Relaxed crystal structures

NaFe2GeN (Cmcm), relaxed in r2SCAN:
{"group": "Cmcm", "cell": {"a": 3.729, "b": 10.585, "c": 7.031}, "sites": [["Na", "4c", 0, 0.4608, 0.25], ["Fe", "8f", 0, 0.1605, 0.0573], ["Ge", "4c", 0, 0.737, 0.25], ["N", "4a", 0, 0, 0]]}

NaFe2O4 (P-1), relaxed in r2SCAN:
{"group": "P-1", "cell": {"a": 2.998, "b": 5.028, "c": 5.719, "alpha": 73.27, "beta": 89.56, "gamma": 88.63}, "sites": [["Na", "1a", 0, 0, 0], ["Fe", "1f", 0.5, 0, 0.5], ["Fe", "1g", 0, 0.5, 0.5], ["O", "2i", 0.0618, 0.2178, 0.3159], ["O", "2i", 0.4938, 0.7449, 0.3152]]}

NaLaFe2O6 (Fm-3m), relaxed in r2SCAN:
{"group": "Fm-3m", "cell": {"a": 7.55}, "sites": [["Na", "4a", 0, 0, 0], ["La", "4b", 0.5, 0.5, 0.5], ["Fe", "8c", 0.25, 0.25, 0.25], ["O", "24d", 0, 0.25, 0.25]]}

NaFe3N (P4mm), relaxed in r2SCAN:
{"group": "P4mm", "cell": {"a": 3.898, "c": 3.998}, "sites": [["Na", "1a", 0, 0, 0], ["Fe", "1b", 0.5, 0.5, 0.0976], ["Fe", "2c", 0.5, 0, 0.4984], ["N", "1b", 0.5, 0.5, 0.6183]]}

LiFe3N (P4/mmm), relaxed in r2SCAN:
{"group": "P4/mmm", "cell": {"a": 3.885, "c": 3.724}, "sites": [["Li", "1a", 0, 0, 0], ["Fe", "1c", 0.5, 0.5, 0], ["Fe", "2e", 0, 0.5, 0.5], ["N", "1d", 0.5, 0.5, 0.5]]}

NaFe3Pd4 (Pmmm), relaxed in r2SCAN:
{"group": "Pmmm", "cell": {"a": 2.789, "b": 5.929, "c": 7.095}, "sites": [["Na", "1a", 0, 0, 0], ["Fe", "1c", 0, 0, 0.5], ["Fe", "1e", 0, 0.5, 0], ["Fe", "1g", 0, 0.5, 0.5], ["Pd", "4v", 0.5, 0.2614, 0.2682]]}

NaFe2Pd6 (C2/m), relaxed in r2SCAN:
{"group": "C2/m", "cell": {"a": 13.784, "b": 2.754, "c": 9.204, "beta": 129.66}, "sites": [["Na", "2a", 0, 0, 0], ["Fe", "4i", 0.354, 0, 0.3948], ["Pd", "4i", 0.0301, 0, 0.7025], ["Pd", "4i", 0.2912, 0, 0.9226], ["Pd", "4i", 0.3324, 0, 0.661]]}

NaFe2Pd3 (P6/mmm), relaxed in r2SCAN:
{"group": "P6/mmm", "cell": {"a": 5.452, "c": 4.006}, "sites": [["Na", "1a", 0, 0, 0], ["Fe", "2c", "1/3", "2/3", 0], ["Pd", "3g", 0.5, 0, 0.5]]}

NaFe2Pt3 (P6/mmm), relaxed in r2SCAN:
{"group": "P6/mmm", "cell": {"a": 5.419, "c": 4.056}, "sites": [["Na", "1a", 0, 0, 0], ["Fe", "2c", "1/3", "2/3", 0], ["Pt", "3g", 0.5, 0, 0.5]]}

NaSrFe2O6 (Fm-3m), relaxed in r2SCAN:
{"group": "Fm-3m", "cell": {"a": 7.517}, "sites": [["Na", "4a", 0, 0, 0], ["Sr", "4b", 0.5, 0.5, 0.5], ["Fe", "8c", 0.25, 0.25, 0.25], ["O", "24d", 0, 0.25, 0.25]]}

NaBaFe2O6 (Fm-3m), relaxed in r2SCAN:
{"group": "Fm-3m", "cell": {"a": 7.669}, "sites": [["Na", "4a", 0, 0, 0], ["Ba", "4b", 0.5, 0.5, 0.5], ["Fe", "8c", 0.25, 0.25, 0.25], ["O", "24d", 0, 0.25, 0.25]]}

NaBaFe2O6 (P4/mmm), relaxed in r2SCAN:
{"group": "P4/mmm", "cell": {"a": 3.822, "c": 7.661}, "sites": [["Na", "1a", 0, 0, 0], ["Ba", "1b", 0, 0, 0.5], ["Fe", "2h", 0.5, 0.5, 0.2371], ["O", "1c", 0.5, 0.5, 0], ["O", "1d", 0.5, 0.5, 0.5], ["O", "4i", 0, 0.5, 0.2401]]}

NaPbFe2O6 (Fm-3m), relaxed in r2SCAN:
{"group": "Fm-3m", "cell": {"a": 7.534}, "sites": [["Na", "4a", 0, 0, 0], ["Pb", "4b", 0.5, 0.5, 0.5], ["Fe", "8c", 0.25, 0.25, 0.25], ["O", "24d", 0, 0.25, 0.25]]}

Na2LaFe3O9 (P-3m1), relaxed in r2SCAN:
{"group": "P-3m1", "cell": {"a": 5.295, "c": 6.522}, "sites": [["La", "1a", 0, 0, 0], ["Na", "2d", "1/3", "2/3", 0.6555], ["Fe", "1b", 0, 0, 0.5], ["Fe", "2d", "1/3", "2/3", 0.1733], ["O", "3e", 0.5, 0, 0], ["O", "6i", 0.1644, 0.8356, 0.3271]]}

NaBaFe2O6 (P4/mmm), relaxed in r2SCAN:
{"group": "P4/mmm", "cell": {"a": 5.406, "c": 3.842}, "sites": [["Na", "1a", 0, 0, 0], ["Ba", "1c", 0.5, 0.5, 0], ["Fe", "2e", 0, 0.5, 0.5], ["O", "2f", 0, 0.5, 0], ["O", "4k", 0.2466, 0.2466, 0.5]]}

NaPbFe2O6 (P1), relaxed in r2SCAN:
{"group": "P1", "cell": {"a": 5.195, "b": 5.203, "c": 5.647, "alpha": 63.15, "beta": 89.71, "gamma": 62.09}, "sites": [["Na", "1a", 0, 0, 0], ["Pb", "1a", 0.278, 0.4511, 0.8184], ["Fe", "1a", 0.4866, 0.0377, 0.4305], ["Fe", "1a", 0.797, 0.4324, 0.3534], ["O", "1a", 0.0661, 0.4912, 0.1531], ["O", "1a", 0.2199, 0.949, 0.6237], ["O", "1a", 0.4445, 0.8991, 0.1917], ["O", "1a", 0.5828, 0.2116, 0.62], ["O", "1a", 0.6484, 0.2657, 0.1736], ["O", "1a", 0.8646, 0.5597, 0.619]]}

NaBaFe2O6 (P1), relaxed in r2SCAN:
{"group": "P1", "cell": {"a": 5.618, "b": 5.665, "c": 14.917, "alpha": 90.02, "beta": 90.47, "gamma": 95.7}, "sites": [["Na", "1a", 0, 0, 0], ["Na", "1a", 0.003, 0.0028, 0.4888], ["Na", "1a", 0.4977, 0.5045, 0.2422], ["Na", "1a", 0.5043, 0.4998, 0.7375], ["Ba", "1a", 0.0215, 0.9768, 0.2418], ["Ba", "1a", 0.0394, 0.9674, 0.7404], ["Ba", "1a", 0.5196, 0.4654, 0.4921], ["Ba", "1a", 0.5294, 0.4835, 0.9927], ["Fe", "1a", 0.0161, 0.4952, 0.6181], ["Fe", "1a", 0.0225, 0.4992, 0.8659], ["Fe", "1a", 0.03, 0.4781, 0.1185], ["Fe", "1a", 0.4973, 0.0069, 0.1152], ["Fe", "1a", 0.5232, 0.9721, 0.3664], ["Fe", "1a", 0.5277, 0.9861, 0.6155], ["Fe", "1a", 0.5392, 0.0128, 0.8632], ["Fe", "1a", 0.9945, 0.5012, 0.3693], ["O", "1a", 0.0232, 0.4402, 0.5002], ["O", "1a", 0.0375, 0.4323, 0.9821], ["O", "1a", 0.044, 0.4702, 0.2382], ["O", "1a", 0.0522, 0.4495, 0.7413], ["O", "1a", 0.2671, 0.7047, 0.8662], ["O", "1a", 0.269, 0.6993, 0.3704], ["O", "1a", 0.2723, 0.2281, 0.1149], ["O", "1a", 0.2864, 0.7009, 0.6184], ["O", "1a", 0.2946, 0.7274, 0.1125], ["O", "1a", 0.3107, 0.1676, 0.3722], ["O", "1a", 0.3126, 0.1778, 0.6162], ["O", "1a", 0.3438, 0.2161, 0.854], ["O", "1a", 0.5267, 0.9548, 0.2451], ["O", "1a", 0.5354, 0.966, 0.9814], ["O", "1a", 0.5412, 0.928, 0.7447], ["O", "1a", 0.5623, 0.9484, 0.4967], ["O", "1a", 0.772, 0.2125, 0.1147], ["O", "1a", 0.7741, 0.72, 0.3676], ["O", "1a", 0.7817, 0.1998, 0.6229], ["O", "1a", 0.7882, 0.2253, 0.367], ["O", "1a", 0.7971, 0.6729, 0.86], ["O", "1a", 0.7976, 0.6865, 0.6215], ["O", "1a", 0.8078, 0.186, 0.864], ["O", "1a", 0.8298, 0.6875, 0.111]]}

NaPbFe2O6 (Pc), relaxed in r2SCAN:
{"group": "Pc", "cell": {"a": 5.245, "b": 5.362, "c": 9.145, "beta": 125}, "sites": [["Na", "2a", 0, 0.2089, 0], ["Pb", "2a", 0.4754, 0.3012, 0.4999], ["Fe", "2a", 0.2413, 0.2406, 0.7515], ["Fe", "2a", 0.7387, 0.2516, 0.2494], ["O", "2a", 0.0832, 0.0505, 0.2998], ["O", "2a", 0.4203, 0.4595, 0.2081], ["O", "2a", 0.5009, 0.0403, 0.7024], ["O", "2a", 0.5781, 0.2787, 0.0096], ["O", "2a", 0.8861, 0.2249, 0.4946], ["O", "2a", 0.9899, 0.4761, 0.7963]]}

NaSrFe2O6 (R3), relaxed in r2SCAN:
{"group": "R3", "cell": {"a": 5.073, "c": 15.637}, "sites": [["Na", "3a", 0, 0, 0], ["Sr", "3a", 0, 0, 0.2682], ["Fe", "3a", 0, 0, 0.4695], ["Fe", "3a", 0, 0, 0.7963], ["O", "9b", -0.0064, 0.4203, 0.2024], ["O", "9b", 0.0033, 0.6158, 0.0677]]}

NaSrFe2O6 (P4/mmm), relaxed in r2SCAN:
{"group": "P4/mmm", "cell": {"a": 3.756, "c": 7.548}, "sites": [["Na", "1a", 0, 0, 0], ["Sr", "1b", 0, 0, 0.5], ["Fe", "2h", 0.5, 0.5, 0.2417], ["O", "1c", 0.5, 0.5, 0], ["O", "1d", 0.5, 0.5, 0.5], ["O", "4i", 0, 0.5, 0.251]]}
